Relaxed crystal structures

Ba4InO (Cmcm), relaxed in rev-vdW-DF2:
{"group": "Cmcm", "cell": {"a": 5.542, "b": 20.39, "c": 7.739}, "sites": [["Ba", "4a", 0, 0, 0], ["Ba", "4c", 0, 0.4147, 0.25], ["Ba", "8f", 0, 0.1823, 0.0025], ["In", "4c", 0, 0.6025, 0.25], ["O", "4c", 0, 0.9059, 0.25]]}

ScCl (R-3m), relaxed in rev-vdW-DF2:
{"group": "R-3m", "cell": {"a": 3.456, "c": 26.514}, "sites": [["Sc", "6c", 0, 0, 0.214], ["Cl", "6c", 0, 0, 0.391]]}

Ti2PSe2 (R-3m), relaxed in rev-vdW-DF2:
{"group": "R-3m", "cell": {"a": 3.505, "c": 26.596}, "sites": [["Ti", "6c", 0, 0, 0.3863], ["P", "3a", 0, 0, 0], ["Se", "6c", 0, 0, 0.2211]]}

NbWS4 (Pm), relaxed in rev-vdW-DF2:
{"group": "Pm", "cell": {"a": 5.65, "b": 3.255, "c": 6.317, "beta": 107.39}, "sites": [["Nb", "1a", 0, 0, 0], ["W", "1b", 0.4906, 0.5, -0.0003], ["S", "1a", 0.5711, 0, 0.7439], ["S", "1a", 0.7418, 0, 0.2552], ["S", "1b", 0.0789, 0.5, 0.7374], ["S", "1b", 0.254, 0.5, 0.2612]]}

NbWS4 (Pmmn), relaxed in rev-vdW-DF2:
{"group": "Pmmn", "origin": 2, "cell": {"a": 3.253, "b": 12.2, "c": 5.644}, "sites": [["Nb", "2a", 0.25, 0.25, 0.9229], ["W", "2b", 0.25, 0.75, 0.5862], ["S", "4e", 0.25, 0.3766, 0.5793], ["S", "4e", 0.25, 0.6206, 0.9102]]}

YCl (R-3m), relaxed in rev-vdW-DF2:
{"group": "R-3m", "cell": {"a": 3.711, "c": 27.668}, "sites": [["Y", "6c", 0, 0, 0.2169], ["Cl", "6c", 0, 0, 0.3871]]}

Sc2Se2S (R-3m), relaxed in rev-vdW-DF2:
{"group": "R-3m", "cell": {"a": 3.774, "c": 27.517}, "sites": [["Sc", "6c", 0, 0, 0.3933], ["S", "3a", 0, 0, 0], ["Se", "6c", 0, 0, 0.2221]]}
